Relaxed structures from a DFT study of an O vacancy in a stack of amorphous Al2O3 between W(110) electrodes

They can include metastable forms and reference structures, such as a clean host or a free molecule. Learned potentials proposed many of the starting structures, and made any amorphous part.

A periodic cell (Al66O98W80), relaxed in r2SCAN:
244
Lattice="10.3903 0 0 -0.9665 10.9352 0 0.3801 0.9624 27.1778" pbc="T T T"
W 2.142 0.204 0.047
W 10.009 0.813 0.01
W 7.05 4.425 0.002
W 4.148 7.745 0.019
W 1.908 2.968 0.069
W 6.882 7.103 0.096
W 1.379 8.508 0.094
W 9.229 9.014 0.075
W 6.497 9.853 0.093
W 4.38 5.015 0.16
W 6.051 0.604 2.249
W 0.746 1.963 2.213
W 8.485 2.639 2.173
W 5.83 3.328 2.244
W 0.475 4.725 2.189
W 8.245 5.369 2.176
W 2.92 6.774 2.238
W 0.256 7.416 2.221
W 2.678 9.481 2.232
W 7.748 10.845 2.219
W 3.42 1.263 2.259
W 3.146 3.985 2.254
W 5.586 6.075 2.278
W 8.005 8.1 2.256
W 5.319 8.803 2.272
W 0.006 10.168 2.28
W 9.672 3.67 4.45
W 2.187 0.253 4.478
W 9.911 0.944 4.487
W 7.263 1.608 4.459
W 4.606 2.299 4.474
W 1.936 2.99 4.467
W 7.03 4.344 4.451
W 4.348 5.052 4.472
W 1.696 5.725 4.457
W 9.428 6.41 4.478
W 6.775 7.089 4.481
W 4.11 7.783 4.484
W 1.455 8.456 4.488
W 9.188 9.145 4.494
W 6.533 9.82 4.496
W 3.872 10.506 4.5
W 6.072 0.593 6.747
W 3.388 1.286 6.724
W 0.756 1.945 6.734
W 8.474 2.648 6.712
W 5.804 3.325 6.666
W 3.158 3.994 6.683
W 0.488 4.701 6.686
W 8.204 5.413 6.673
W 5.559 6.05 6.695
W 2.885 6.753 6.733
W 0.234 7.442 6.732
W 7.98 8.13 6.741
W 5.335 8.793 6.747
W 2.654 9.482 6.732
W 7.745 10.845 6.737
W 0.02 10.155 6.751
W 9.608 3.749 8.793
W 1.747 5.633 8.838
W 9.907 0.873 8.915
W 7.202 1.688 8.917
W 4.57 2.199 8.947
W 1.928 3.02 8.934
W 6.999 4.294 8.902
W 4.321 4.988 8.894
W 9.494 6.451 8.928
W 3.853 10.453 8.909
W 6.804 7.09 8.968
W 4.087 7.657 8.954
W 9.197 9.187 8.951
W 6.55 9.758 9.02
W 1.298 11.08 9.021
W 1.54 8.464 9.088
O 0.196 2.498 10.117
O 2.902 1.81 10.346
O 0.819 6.804 10.306
O 8.283 0.557 10.371
O 5.039 9.957 10.461
Al 5.643 3.495 11.119
Al 8.087 7.762 11.086
Al 8.028 5.012 11.184
Al 5.255 6.508 11.16
O 8.702 9.36 11.357
Al 6.035 0.489 11.567
Al 2.117 7.078 11.618
Al 1.875 10.058 11.618
Al 0.051 2.776 11.828
O 3.654 6.079 12.14
Al 7.979 10.798 12.069
Al 2.984 1.849 12.203
O 6.274 2.175 12.218
O 9.363 4.1 12.192
O 6.324 4.995 12.152
O 8.712 6.504 12.195
O 1.686 3.16 12.332
O 4.14 3.349 12.37
O 3.397 11.165 12.377
O 9.842 1.317 12.525
O 0.945 11.328 12.543
O 6.301 10.496 12.63
O 1.287 5.839 12.682
O 5.948 7.44 12.673
O 1.524 8.58 12.667
Al 2.693 4.613 12.785
Al 9.993 5.576 12.951
Al 5.868 9.024 13.452
Al 5.276 2.61 13.683
Al 5.981 5.869 13.659
Al 0.639 0.571 13.772
O 8.787 10.289 13.919
O 4.222 9.319 14.104
O 3.598 1.739 14.265
Al 0.784 8.609 14.309
Al 3.62 11.066 14.398
O 6.013 1.209 14.611
O 0.744 2.196 14.631
O 5.499 4.17 14.638
O 2.745 4.33 14.583
O 9.829 5.152 14.67
O 4.703 6.549 14.836
O 8.093 3.078 14.9
O 6.834 8.65 14.914
Al 9.816 3.387 14.985
O 7.258 5.987 14.965
O 9.629 7.858 14.985
O 0.767 10.196 15.109
O 2.013 7.67 15.198
Al 3.734 8.017 15.181
Al 8.483 9.259 15.278
Al 2.482 2.636 15.384
Al 4.023 4.919 15.687
Al 7.355 1.524 15.757
Al 6.985 4.248 15.781
Al 8.979 6.339 15.784
Al 6.2 7.292 15.986
O 3.238 10.569 16.177
O 9.088 1.183 16.348
O 4.777 8.295 16.639
O 1.94 1.355 16.67
O 6.519 2.816 16.747
O 0.136 3.449 16.669
O 3.545 3.449 16.727
Al 1.581 7.064 16.818
Al 1.538 10.547 16.781
O 6.036 10.944 16.83
Al 0.242 1.716 17.018
O 8.24 4.953 17.039
O 5.647 5.534 16.961
O 3.064 6.108 17.003
O 8.735 9.67 17.004
O 0.058 6.217 17.145
O 7.632 7.338 17.1
Al 4.612 9.993 17.212
O 1.68 8.626 17.625
Al 9.839 4.627 17.732
Al 7.616 11.054 17.783
Al 4.369 5.987 18.165
Al 7.104 5.89 18.296
Al 6.502 2.661 18.438
Al 3.462 3.085 18.439
Al 8.465 8.446 18.351
O 10.213 1.096 18.669
O 1.306 10.82 18.719
O 7.806 1.572 18.832
O 4.881 2.061 18.946
O 4.167 10.075 18.876
O 5.593 6.832 19.082
O 7.386 9.72 19.066
O 6.7 4.292 19.165
O 3.722 4.722 19.237
O 1.971 2.709 19.284
O 9.792 3.837 19.261
Al 1.242 9.149 19.26
O 8.248 6.773 19.389
O -0.356 8.415 19.389
Al 1.299 1.077 19.692
Al 4.062 11.441 19.878
Al 9.028 2.163 20.017
Al 0.821 3.849 20.438
Al 9.622 7.032 20.442
Al 6.731 10.26 20.588
Al 5.631 7.158 20.782
Al 6.655 4.172 20.928
O 0.273 5.62 20.917
O 1.981 8.875 20.914
O 10.533 2.325 21.048
Al 3.676 4.803 21.032
O 5.449 11.437 20.96
O 3.892 0.806 21.232
O 7.772 2.888 21.212
O 0.316 11.041 21.207
O 7.916 11.47 21.22
O 3.945 6.573 21.28
O 4.986 3.671 21.419
O 6.127 8.743 21.353
O 6.662 5.868 21.481
O 2.252 3.962 21.59
Al 1.833 10.457 21.877
O 9.552 7.544 22.137
Al 2.799 7.722 22.085
Al 4.65 2.097 22.236
Al 10.415 0.943 22.33
Al 7.511 1.384 22.342
Al 0.022 5.989 22.735
O 3.885 8.925 22.788
Al 7.275 6.137 23.142
O 1.669 6.796 23.112
O 6.091 2.053 23.229
O 8.728 5.153 23.153
Al 5.839 9.074 23.181
Al 2.111 3.352 23.33
O 1.227 1.761 23.448
O 8.997 1.947 23.437
O 6.524 10.704 23.365
O 7.307 7.897 23.498
O 9.158 10.338 23.465
O 3.598 2.175 23.642
Al 9.017 8.541 23.575
O 1.905 10.348 23.626
O 0.591 4.45 23.724
O 3.162 4.687 23.982
O 5.829 5.758 24.038
Al 9.291 3.682 24.093
Al 3.461 9.586 24.458
Al 7.864 11.096 24.512
Al 1.327 11.791 24.62
Al 1.941 5.802 24.699
Al 5.156 1.986 24.835
O 9.774 7.53 24.795
O 5.147 8.66 24.781
O 4.109 11.143 25.013
Al 4.623 4.742 25.055
Al 5.805 7.085 25.322
O 8.517 4.066 25.677
O 2.84 8.586 25.815
O 7.918 9.741 25.792
O 8.631 1.316 25.892
W 9.92 7.301 26.701
W 7.635 2.64 27.137
W 2.085 6.639 27.129
W 5.057 3.211 27.153
W 10.081 4.577 27.16
W 4.27 11.42 27.164

A periodic cell (Al66O98W80), relaxed in r2SCAN:
244
Lattice="10.3903 0 0 -0.9665 10.9352 0 0.3801 0.9624 27.1778" pbc="T T T"
W 9.988 0.808 0.029
W 7.031 4.429 0.004
W 4.132 7.743 -0.001
W 2.113 0.21 0.064
W 1.904 2.977 0.064
W 6.858 7.11 0.101
W 1.359 8.513 0.106
W 9.203 9.026 0.087
W 6.466 9.862 0.108
W 4.376 5.018 0.166
W 0.734 1.967 2.217
W 8.473 2.646 2.175
W 0.465 4.732 2.185
W 8.235 5.373 2.179
W 2.905 6.777 2.238
W 0.243 7.421 2.223
W 2.665 9.483 2.234
W 7.735 10.852 2.232
W 6.038 0.611 2.261
W 3.409 1.266 2.264
W 5.821 3.333 2.252
W 3.131 3.991 2.251
W 5.572 6.084 2.28
W 7.99 8.105 2.262
W 5.3 8.81 2.274
W -0.006 10.174 2.29
W 2.177 0.26 4.487
W 9.904 0.952 4.494
W 7.258 1.614 4.467
W 4.596 2.307 4.476
W 1.927 2.996 4.47
W 9.664 3.678 4.454
W 7.022 4.351 4.452
W 4.339 5.059 4.472
W 1.686 5.734 4.457
W 9.418 6.418 4.483
W 6.765 7.096 4.484
W 4.099 7.792 4.486
W 1.445 8.463 4.495
W 9.18 9.151 4.504
W 6.526 9.825 4.506
W 3.863 10.513 4.507
W 3.384 1.293 6.729
W 0.752 1.954 6.741
W 8.472 2.656 6.718
W 5.802 3.334 6.664
W 3.152 4.004 6.679
W 0.481 4.711 6.69
W 8.201 5.423 6.678
W 5.55 6.059 6.688
W 2.879 6.762 6.731
W 0.223 7.455 6.749
W 2.65 9.494 6.738
W 6.07 0.601 6.753
W 7.98 8.14 6.752
W 5.33 8.801 6.753
W 0.017 10.164 6.768
W 7.748 10.848 6.754
W 9.615 3.756 8.805
W 1.74 5.648 8.835
W 9.914 0.873 8.931
W 7.212 1.704 8.917
W 4.575 2.222 8.933
W 1.935 3.037 8.932
W 6.999 4.308 8.894
W 4.318 4.999 8.887
W 9.469 6.448 8.945
W 3.853 10.464 8.923
W 6.805 7.089 8.959
W 4.08 7.669 8.95
W 9.166 9.188 9.03
W 6.548 9.762 9.022
W 1.302 11.097 9.025
W 1.527 8.482 9.061
O 0.216 2.506 10.12
O 2.936 1.839 10.329
O 0.817 6.85 10.289
O 8.281 0.573 10.376
O 5.066 9.983 10.462
Al 5.673 3.486 11.117
Al 5.285 6.435 11.128
Al 8.11 4.971 11.174
Al 7.821 7.721 11.283
O 8.604 9.3 11.29
Al 6.125 0.481 11.6
Al 2.166 7.065 11.588
Al 1.998 10.091 11.624
Al 0.132 2.77 11.846
O 6.369 5.015 12.101
O 3.725 6.113 12.133
O 8.771 6.464 12.145
Al 8.052 10.777 12.115
Al 3.047 1.888 12.202
O 6.34 2.179 12.19
O 9.423 4.085 12.163
O 1.761 3.203 12.335
O 4.211 3.36 12.353
O 3.477 11.157 12.367
O 1.012 11.366 12.445
O 9.925 1.302 12.517
O 6.217 7.491 12.555
O 1.627 8.571 12.595
O 6.366 10.482 12.644
O 1.343 5.851 12.668
Al 2.776 4.649 12.848
Al 10.047 5.551 12.962
Al 5.937 9.012 13.48
Al 5.362 2.628 13.688
Al 6.124 5.827 13.678
Al 0.766 0.54 13.757
O 8.867 10.269 13.866
O 4.29 9.306 14.088
O 3.683 1.741 14.253
Al 0.903 8.541 14.254
Al 3.738 11.07 14.399
O 6.115 1.221 14.578
O 0.874 2.179 14.618
O 5.641 4.176 14.57
O 2.908 4.373 14.62
O 9.953 5.091 14.666
O 4.868 6.625 14.765
O 8.188 3.081 14.912
O 7.437 5.999 14.903
O 9.731 7.832 14.917
O 6.925 8.618 14.895
O 0.911 10.226 14.858
Al 9.92 3.33 15.052
O 2.115 7.677 15.208
Al 3.836 8.007 15.222
Al 8.565 9.213 15.222
Al 2.582 2.668 15.389
Al 7.466 1.554 15.744
Al 7.04 4.262 15.811
Al 9.103 6.295 15.784
Al 4.124 4.995 15.895
Al 6.282 7.251 15.988
O 3.381 10.578 16.187
O 9.223 1.268 16.38
Al 1.619 10.477 16.519
O 4.906 8.354 16.627
O 2.031 1.233 16.694
O 0.32 3.437 16.702
O 6.2 10.961 16.731
O 6.583 2.778 16.752
O 3.546 3.44 16.758
O 5.812 5.457 16.765
Al 1.666 7.15 16.931
O 8.786 9.652 16.921
O 8.323 4.93 17.048
O 3.2 6.191 17.003
Al 0.38 1.706 17.117
O 0.125 6.208 17.122
O 7.676 7.299 17.163
Al 4.812 10.029 17.211
O 1.391 8.905 17.343
Al 9.915 4.604 17.728
Al 7.758 11.052 17.746
Al 6.874 5.811 18.198
Al 8.496 8.5 18.319
Al 6.427 2.568 18.439
Al 3.383 3.138 18.473
O 10.364 0.859 18.634
Al 3.624 6.514 18.814
O 7.781 1.502 18.891
O 4.757 2.035 18.902
O 5.452 6.762 19.04
O 7.397 9.754 18.998
O 4.701 10.271 18.976
O 6.628 4.232 19.139
O 1.851 10.699 19.11
O 9.773 3.74 19.222
Al 1.529 8.787 19.191
O 1.915 2.561 19.303
O 3.468 4.727 19.283
O -0.292 8.302 19.29
O 7.97 7.004 19.618
Al 1.43 0.848 19.672
Al 3.558 11.374 19.764
Al 8.881 2.194 20.156
Al 6.288 10.483 20.238
Al 0.75 3.75 20.445
Al 6.336 7.317 20.445
Al 9.593 7.068 20.45
Al 6.49 4.162 20.9
O 0.117 5.559 20.911
Al 3.554 4.722 21.068
O 1.829 8.789 21.068
O 5.078 11.68 21.091
O 10.346 2.37 21.181
O 3.66 6.444 21.203
O 6.1 8.883 21.228
O 0.11 10.985 21.23
O 7.648 11.509 21.188
O 3.627 0.76 21.301
O 7.658 2.956 21.285
O 4.875 3.578 21.414
O 6.582 5.85 21.473
O 2.131 3.869 21.625
Al 1.619 10.365 21.902
Al 4.739 1.885 22.15
Al 2.727 7.611 22.087
O 9.487 7.517 22.163
Al 10.272 0.921 22.32
Al 7.393 1.37 22.368
Al -0.058 5.917 22.696
O 3.865 8.795 22.82
Al 7.166 6.08 23.116
Al 5.745 9.059 23.067
O 8.652 5.151 23.21
O 1.551 6.713 23.176
O 6.062 2.109 23.334
Al 2.066 3.233 23.307
O 6.376 10.697 23.416
O 1.154 1.674 23.481
O 8.903 1.901 23.476
O 7.189 7.85 23.465
Al 8.907 8.527 23.543
O 9.018 10.313 23.461
O 3.575 2.064 23.627
O 1.839 10.253 23.659
O 0.507 4.381 23.768
Al 9.199 3.644 24.072
O 3.059 4.571 24.052
O 5.751 5.716 24.069
Al 3.417 9.519 24.441
Al 7.744 11.089 24.501
Al 1.342 11.746 24.578
Al 1.781 5.669 24.682
Al 5.059 1.974 24.817
O 5.117 8.682 24.82
O 9.664 7.636 24.869
Al 4.542 4.725 25.062
O 3.994 11.115 25.059
Al 5.786 7.1 25.28
O 8.501 4.037 25.71
O 2.795 8.535 25.841
O 7.867 9.749 25.834
O 8.631 1.314 25.924
W 9.878 7.321 26.714
W 7.609 2.643 27.143
W 2.083 6.643 27.105
W 4.248 11.413 27.148
W 5.036 3.206 27.169
W 10.075 4.593 27.156

A periodic cell (Al66O98W80, net moment 1 μB), relaxed in r2SCAN:
244
Lattice="10.3903 0 0 -0.9665 10.9352 0 0.3801 0.9624 27.1778" pbc="T T T"
W 10 0.809 0.022
W 7.047 4.429 0.001
W 4.145 7.744 0.015
W 2.128 0.207 0.058
W 1.907 2.969 0.061
W 6.873 7.106 0.103
W 1.371 8.507 0.104
W 9.217 9.019 0.088
W 6.478 9.863 0.109
W 4.38 5.013 0.16
W 0.739 1.962 2.213
W 8.478 2.641 2.172
W 5.825 3.329 2.247
W 3.137 3.985 2.249
W 0.47 4.726 2.183
W 8.24 5.368 2.176
W 2.911 6.771 2.236
W 0.249 7.414 2.221
W 2.67 9.479 2.233
W 7.739 10.848 2.227
W 6.041 0.608 2.256
W 3.413 1.262 2.26
W 5.579 6.076 2.28
W 7.996 8.1 2.263
W 5.307 8.805 2.275
W -0.003 10.167 2.286
W 9.667 3.67 4.449
W 2.18 0.253 4.48
W 9.905 0.945 4.489
W 7.258 1.609 4.461
W 4.599 2.301 4.474
W 1.929 2.99 4.466
W 7.024 4.344 4.452
W 4.342 5.051 4.472
W 1.69 5.725 4.455
W 9.421 6.41 4.479
W 6.768 7.089 4.483
W 4.103 7.783 4.485
W 1.448 8.455 4.489
W 9.182 9.145 4.497
W 6.527 9.82 4.501
W 3.865 10.506 4.502
W 6.067 0.592 6.747
W 3.381 1.286 6.722
W 0.749 1.945 6.735
W 8.469 2.646 6.714
W 5.8 3.324 6.666
W 3.152 3.994 6.681
W 0.482 4.699 6.686
W 8.199 5.411 6.674
W 5.553 6.049 6.695
W 2.88 6.751 6.73
W 0.228 7.441 6.733
W 7.975 8.129 6.745
W 5.329 8.79 6.749
W 2.649 9.481 6.732
W 7.74 10.843 6.741
W 0.014 10.154 6.755
W 9.605 3.744 8.796
W 1.743 5.632 8.831
W 9.899 0.867 8.922
W 7.199 1.685 8.919
W 4.569 2.202 8.938
W 1.924 3.02 8.93
W 6.995 4.292 8.903
W 4.318 4.989 8.89
W 9.486 6.447 8.928
W 3.85 10.455 8.907
W 6.8 7.085 8.971
W 4.088 7.66 8.954
W 9.191 9.183 8.968
W 6.552 9.757 9.021
W 1.294 11.08 9.014
W 1.535 8.465 9.073
O 0.195 2.49 10.116
O 2.914 1.808 10.327
O 0.819 6.807 10.294
O 8.264 0.539 10.379
O 5.033 9.941 10.451
Al 5.652 3.473 11.124
Al 8.068 7.741 11.11
Al 8.042 4.989 11.192
Al 5.266 6.483 11.163
O 8.697 9.342 11.354
Al 6.058 0.459 11.576
Al 2.115 7.049 11.605
Al 1.915 10.049 11.615
Al 0.06 2.757 11.834
O 3.652 6.06 12.108
Al 7.987 10.771 12.107
Al 2.994 1.844 12.187
O 6.286 2.149 12.21
O 9.368 4.082 12.18
O 6.334 4.969 12.153
O 8.721 6.478 12.196
O 1.7 3.155 12.309
O 4.158 3.327 12.362
O 3.42 11.129 12.373
O 9.858 1.295 12.523
O 0.95 11.331 12.468
O 1.553 8.546 12.626
O 6.301 10.451 12.633
O 1.283 5.827 12.682
O 5.978 7.412 12.657
Al 2.701 4.602 12.78
Al 9.993 5.543 12.978
Al 5.864 8.981 13.464
Al 5.295 2.599 13.691
Al 6.016 5.842 13.675
Al 0.68 0.534 13.757
O 8.772 10.292 13.93
O 4.227 9.286 14.12
O 3.62 1.704 14.263
Al 0.803 8.547 14.262
Al 3.68 11.048 14.396
O 6.053 1.207 14.605
O 0.791 2.172 14.623
O 2.777 4.309 14.554
O 5.52 4.152 14.651
O 9.846 5.11 14.69
O 4.732 6.548 14.823
O 8.125 3.055 14.918
O 9.638 7.841 14.942
O 6.828 8.601 14.913
O 0.831 10.214 14.901
Al 9.856 3.342 15.048
O 7.282 5.952 14.976
O 2.012 7.706 15.247
Al 3.743 7.985 15.221
Al 8.47 9.219 15.267
Al 2.493 2.62 15.367
Al 4.015 4.924 15.702
Al 7.405 1.52 15.767
Al 7.005 4.22 15.81
Al 9.004 6.324 15.811
Al 6.208 7.243 16.014
O 3.322 10.57 16.201
O 9.15 1.24 16.42
Al 1.567 10.483 16.534
O 1.955 1.235 16.701
O 0.229 3.44 16.705
O 3.497 3.432 16.701
O 4.789 8.29 16.681
O 6.13 10.915 16.748
O 6.54 2.778 16.776
O 3.071 6.117 16.899
Al 1.585 7.145 16.944
O 5.623 5.559 16.983
O 8.752 9.647 16.974
Al 0.304 1.711 17.139
O 8.255 4.924 17.051
O 0.053 6.23 17.143
O 7.655 7.317 17.096
Al 4.73 10.002 17.235
O 1.456 8.903 17.456
Al 9.858 4.62 17.75
Al 7.682 11.016 17.775
Al 4.275 6.104 18.195
Al 7.082 5.861 18.32
Al 3.405 3.124 18.417
Al 8.456 8.448 18.368
Al 6.438 2.582 18.472
O 10.296 0.952 18.712
O 7.755 1.472 18.884
O 4.759 2.037 18.883
O 7.339 9.712 19.027
O 4.602 10.232 18.998
O 5.603 6.827 19.1
O 1.75 10.851 19.136
O 9.768 3.752 19.244
O 6.678 4.236 19.161
O 3.705 4.729 19.21
O 1.926 2.682 19.263
Al 1.339 9.057 19.269
O 8.27 6.756 19.38
O -0.339 8.449 19.385
Al 1.339 1.031 19.818
Al 3.525 11.407 19.756
Al 8.967 2.104 20.083
Al 6.26 10.421 20.29
Al 0.789 3.805 20.423
Al 9.653 7.037 20.414
Al 5.591 7.193 20.792
Al 6.626 4.163 20.924
O 0.22 5.56 20.907
Al 3.683 4.753 21.008
O 1.942 8.834 21.02
O 6.078 0.758 21.096
O 10.524 2.259 21.055
O 7.694 11.477 21.181
O 3.655 0.813 21.31
O 7.792 2.938 21.259
O 3.948 6.519 21.33
O 5.958 8.852 21.287
O 0.15 10.926 21.272
O 4.98 3.6 21.401
O 6.635 5.874 21.467
O 2.233 3.942 21.564
Al 1.688 10.402 21.934
Al 4.827 1.903 22.148
O 9.553 7.51 22.131
Al 2.778 7.657 22.113
Al 10.34 0.906 22.359
Al 7.483 1.387 22.362
Al 0.004 5.932 22.692
O 3.868 8.834 22.86
Al 7.249 6.127 23.112
O 1.631 6.726 23.134
Al 5.793 9.099 23.139
O 8.713 5.156 23.182
O 6.158 2.141 23.324
Al 2.166 3.275 23.264
O 1.252 1.713 23.432
O 9.011 1.918 23.446
O 7.258 7.899 23.432
O 6.444 10.727 23.42
Al 8.976 8.531 23.516
O 9.082 10.321 23.485
O 3.665 2.106 23.608
O 0.581 4.4 23.722
O 1.876 10.287 23.68
O 3.141 4.616 24.005
O 5.821 5.752 24.05
Al 9.273 3.663 24.078
Al 3.442 9.551 24.478
Al 7.803 11.077 24.527
Al 1.402 11.801 24.59
Al 1.863 5.689 24.68
Al 5.146 1.997 24.814
O 9.713 7.608 24.827
O 5.163 8.689 24.825
Al 4.611 4.736 25.047
O 4.059 11.14 25.037
Al 5.799 7.093 25.308
O 8.525 4.046 25.687
O 2.823 8.541 25.841
O 7.885 9.742 25.837
O 8.635 1.317 25.908
W 9.899 7.316 26.689
W 7.623 2.644 27.137
W 2.088 6.639 27.104
W 5.051 3.213 27.162
W 10.083 4.585 27.155
W 4.257 11.42 27.151

A periodic cell (Al66O98W80), relaxed in r2SCAN:
244
Lattice="10.3903 0 0 -0.9665 10.9352 0 0.3801 0.9624 27.1778" pbc="T T T"
W 9.994 0.808 0.028
W 7.042 4.432 0.002
W 4.144 7.742 0
W 2.118 0.208 0.063
W 1.908 2.974 0.062
W 6.87 7.111 0.105
W 1.363 8.51 0.109
W 9.21 9.022 0.09
W 6.473 9.865 0.11
W 4.383 5.018 0.161
W 0.736 1.966 2.216
W 8.475 2.645 2.174
W 5.823 3.333 2.25
W 3.134 3.99 2.248
W 0.466 4.73 2.183
W 8.238 5.372 2.178
W 2.906 6.774 2.238
W 0.244 7.419 2.224
W 2.667 9.481 2.234
W 7.736 10.852 2.232
W 6.039 0.611 2.26
W 3.41 1.265 2.262
W 5.574 6.082 2.28
W 7.991 8.105 2.266
W 5.302 8.809 2.274
W -0.006 10.173 2.291
W 2.176 0.258 4.487
W 9.903 0.951 4.495
W 7.257 1.613 4.467
W 4.595 2.305 4.475
W 1.926 2.995 4.469
W 9.663 3.676 4.454
W 7.021 4.349 4.452
W 4.338 5.056 4.471
W 1.685 5.731 4.456
W 9.417 6.416 4.483
W 6.764 7.094 4.485
W 4.098 7.789 4.485
W 1.443 8.46 4.495
W 9.179 9.15 4.505
W 6.524 9.824 4.507
W 3.862 10.511 4.507
W 3.38 1.291 6.728
W 0.748 1.951 6.742
W 8.468 2.653 6.719
W 5.798 3.332 6.665
W 3.148 4.001 6.679
W 0.477 4.707 6.69
W 8.197 5.42 6.679
W 5.546 6.056 6.688
W 2.875 6.758 6.73
W 0.219 7.451 6.749
W 2.646 9.49 6.736
W 6.065 0.599 6.754
W 7.975 8.138 6.754
W 5.325 8.798 6.753
W 0.012 10.161 6.768
W 7.744 10.846 6.755
W 9.608 3.753 8.806
W 1.734 5.644 8.834
W 9.907 0.869 8.933
W 7.204 1.7 8.92
W 4.567 2.217 8.936
W 1.927 3.032 8.935
W 6.991 4.303 8.897
W 4.31 4.993 8.886
W 9.46 6.443 8.944
W 4.074 7.666 8.948
W 3.846 10.46 8.922
W 6.796 7.083 8.959
W 9.159 9.182 9.029
W 6.541 9.759 9.024
W 1.295 11.094 9.023
W 1.52 8.477 9.057
O 0.204 2.501 10.123
O 2.927 1.831 10.331
O 0.81 6.847 10.285
O 8.274 0.565 10.37
O 5.053 9.982 10.462
Al 5.655 3.48 11.124
Al 5.264 6.434 11.129
Al 8.095 4.966 11.178
Al 7.806 7.719 11.285
O 8.589 9.296 11.3
Al 6.098 0.48 11.605
Al 2.138 7.061 11.595
Al 1.968 10.095 11.622
Al 0.11 2.764 11.852
O 6.345 5.005 12.104
O 3.698 6.108 12.127
O 8.751 6.46 12.145
Al 8.032 10.77 12.129
Al 3.028 1.88 12.208
O 6.321 2.175 12.199
O 9.404 4.082 12.169
O 1.742 3.195 12.326
O 4.193 3.353 12.359
O 3.449 11.159 12.364
O 9.899 1.296 12.521
O 6.188 7.486 12.548
O 0.983 11.365 12.45
O 1.589 8.574 12.582
O 6.341 10.48 12.642
O 1.318 5.844 12.669
Al 2.75 4.639 12.842
Al 10.022 5.55 12.975
Al 5.908 9.01 13.476
Al 5.339 2.619 13.701
Al 6.104 5.824 13.672
Al 0.737 0.544 13.769
O 8.839 10.269 13.889
O 4.26 9.302 14.086
Al 0.855 8.561 14.237
O 3.658 1.734 14.264
Al 3.712 11.066 14.413
O 6.093 1.212 14.588
O 0.844 2.187 14.619
O 5.598 4.17 14.598
O 2.882 4.354 14.609
O 9.923 5.102 14.677
O 4.84 6.611 14.751
O 8.164 3.071 14.921
O 7.405 5.98 14.886
O 9.702 7.839 14.917
O 6.886 8.616 14.889
O 0.892 10.237 14.86
Al 9.894 3.343 15.064
O 2.076 7.693 15.172
Al 3.804 7.991 15.207
Al 8.525 9.209 15.251
Al 2.548 2.664 15.398
Al 7.449 1.544 15.758
Al 7.021 4.265 15.837
Al 4.135 4.965 15.844
Al 9.047 6.31 15.801
Al 6.254 7.231 15.984
O 3.357 10.577 16.197
O 9.2 1.254 16.406
Al 1.594 10.479 16.525
O 4.86 8.329 16.629
O 1.994 1.232 16.705
O 0.298 3.443 16.71
O 6.182 10.934 16.733
O 6.559 2.77 16.758
O 3.531 3.445 16.762
O 5.804 5.485 16.799
O 3.146 6.173 16.901
Al 1.607 7.154 16.866
O 8.31 4.923 17.032
O 8.785 9.647 16.952
Al 0.345 1.715 17.142
O 0.099 6.217 17.121
O 7.691 7.32 17.069
Al 4.789 10.01 17.212
O 1.39 8.895 17.346
Al 9.888 4.617 17.739
Al 7.735 11.015 17.764
Al 6.935 5.86 18.275
Al 8.488 8.43 18.343
Al 6.434 2.568 18.448
Al 3.396 3.159 18.482
Al 3.626 6.503 18.612
O 10.343 0.894 18.683
O 7.776 1.484 18.88
O 4.757 2.042 18.91
O 7.386 9.709 19.018
O 4.679 10.247 18.981
O 6.623 4.227 19.138
O 5.399 6.769 19.051
O 1.841 10.706 19.111
O 9.786 3.722 19.22
Al 1.51 8.799 19.197
O 1.939 2.577 19.318
O 3.471 4.78 19.294
O -0.273 8.326 19.336
O 8.143 6.782 19.394
Al 1.431 0.866 19.696
Al 3.553 11.377 19.753
Al 8.925 2.14 20.119
Al 6.264 10.404 20.254
Al 0.769 3.75 20.438
Al 9.582 6.997 20.394
Al 5.571 7.175 20.736
Al 6.55 4.15 20.893
O 0.167 5.531 20.903
Al 3.609 4.74 21.072
O 1.896 8.791 21.069
O 5.09 11.663 21.095
O 10.389 2.344 21.166
O 0.133 10.967 21.241
O 7.664 11.473 21.186
O 3.639 0.771 21.297
O 7.704 2.931 21.265
O 5.943 8.827 21.27
O 4.914 3.584 21.404
O 6.582 5.854 21.45
O 3.924 6.501 21.371
O 2.172 3.913 21.62
Al 1.648 10.371 21.907
Al 4.773 1.882 22.139
O 9.485 7.477 22.127
Al 2.745 7.637 22.138
Al 10.295 0.912 22.321
Al 7.423 1.363 22.35
Al -0.041 5.904 22.671
O 3.859 8.803 22.883
Al 7.202 6.102 23.084
O 1.583 6.696 23.147
Al 5.754 9.08 23.122
O 8.664 5.134 23.181
O 6.096 2.112 23.323
Al 2.102 3.241 23.294
O 6.401 10.704 23.424
O 1.183 1.687 23.471
O 8.936 1.893 23.471
O 7.207 7.869 23.462
Al 8.932 8.517 23.501
O 9.043 10.306 23.461
O 3.607 2.075 23.616
O 1.849 10.266 23.668
O 0.527 4.387 23.76
O 3.088 4.584 24.041
Al 9.217 3.64 24.064
O 5.785 5.735 24.051
Al 3.413 9.541 24.478
Al 7.774 11.088 24.504
Al 1.358 11.765 24.58
Al 1.794 5.659 24.681
Al 5.092 1.987 24.807
O 9.683 7.628 24.836
O 5.141 8.693 24.856
Al 4.574 4.736 25.052
O 4.019 11.13 25.058
Al 5.812 7.097 25.285
O 8.515 4.038 25.699
O 2.801 8.529 25.847
O 7.876 9.751 25.841
O 8.639 1.315 25.923
W 9.887 7.321 26.684
W 7.616 2.645 27.14
W 2.084 6.64 27.102
W 4.252 11.418 27.149
W 5.044 3.21 27.165
W 10.082 4.592 27.153
